Relaxed structures: In0.75Al0.25As0.3125P0.6875/In0.5625Al0.1875Ga0.25As on InP(001)

Each layer is strained to the substrate's lattice, and an alloy is one quasirandom cell.

A superlattice of the two layers (Al10As33Ga5In33P15), relaxed in r2SCAN:
96
Lattice="8.3226 0 0 0 8.3226 0 0 0 35.0684" pbc="T T T"
In 4.162 0.015 0.74
In 0.004 8.32 0.712
In 4.124 4.165 0.807
In 0.044 4.182 0.871
As 6.247 8.236 2.285
As 2.081 8.267 2.297
P 2.116 4.228 2.372
As 6.214 4.247 2.36
Al 2.15 6.228 3.673
Al 6.178 6.269 3.725
In 2.107 2.096 3.804
In 6.224 2.052 3.779
As 0.011 6.241 4.948
P 4.155 6.349 5.04
P 8.31 2.088 5.198
P 4.183 1.984 5.284
In 4.186 4.231 6.529
Al 4.176 8.266 6.524
In 8.296 4.198 6.58
In 8.306 8.292 6.57
P 6.124 8.2 7.949
P 2.199 8.299 7.854
P 2.095 4.174 7.957
P 6.226 4.277 8.053
In 2.145 2.047 9.338
In 6.183 2.057 9.352
In 2.1 6.268 9.368
Al 6.217 6.261 9.366
P 4.262 6.242 10.723
P 8.22 6.276 10.687
As 0.01 2.056 10.848
P 4.156 2.082 10.872
In 4.178 8.273 12.243
In 4.144 4.215 12.256
In 0.021 4.268 12.256
In 8.3 8.221 12.326
P 2.088 4.295 13.759
As 6.238 4.264 13.798
As 2.115 8.194 13.832
As 6.201 8.214 13.873
In 2.094 2.149 15.163
Al 2.15 6.167 15.219
In 6.227 2.106 15.257
Al 6.17 6.206 15.259
As 8.322 6.223 16.494
P 0.025 2.087 16.623
P 4.16 6.127 16.587
P 4.134 2.18 16.687
Ga 4.162 4.161 17.996
In 4.153 8.304 18.017
In 0 0.008 18.055
In 8.31 4.143 18.083
As 6.106 4.07 19.508
As 2.205 4.172 19.466
As 6.226 0.099 19.612
As 2.088 8.307 19.591
Al 6.191 2.119 21.012
In 6.2 6.211 21.008
In 2.133 2.12 21.073
In 2.13 6.196 21.097
As 8.201 2.194 22.438
As 8.292 6.14 22.545
As 4.291 2.078 22.58
As 4.202 6.247 22.671
In 8.252 0.028 23.948
Ga 8.26 4.145 23.938
Al 4.215 0.016 23.969
Ga 4.216 4.147 23.957
As 2.075 4.146 25.197
As 2.179 0.008 25.298
As 6.239 4.154 25.399
As 6.124 8.321 25.507
In 2.124 2.112 26.811
Al 6.211 2.108 26.807
In 2.12 6.203 26.81
Ga 6.208 6.202 26.816
As 8.223 2.079 28.169
As 8.216 6.245 28.207
As 4.275 2.19 28.301
As 4.276 6.135 28.338
In 8.265 4.142 29.745
In 4.235 0.023 29.776
In 8.248 0.022 29.758
Ga 4.232 4.138 29.784
As 2.174 4.146 31.12
As 2.072 0.015 31.22
As 6.162 4.055 31.312
As 6.251 0.11 31.436
In 2.1 6.213 32.706
In 2.085 2.112 32.764
Al 6.236 2.122 32.839
In 6.234 6.204 32.804
As 4.238 2.112 34.262
As 8.247 2.144 34.272
As 0.039 6.193 34.29
As 4.132 6.23 34.31
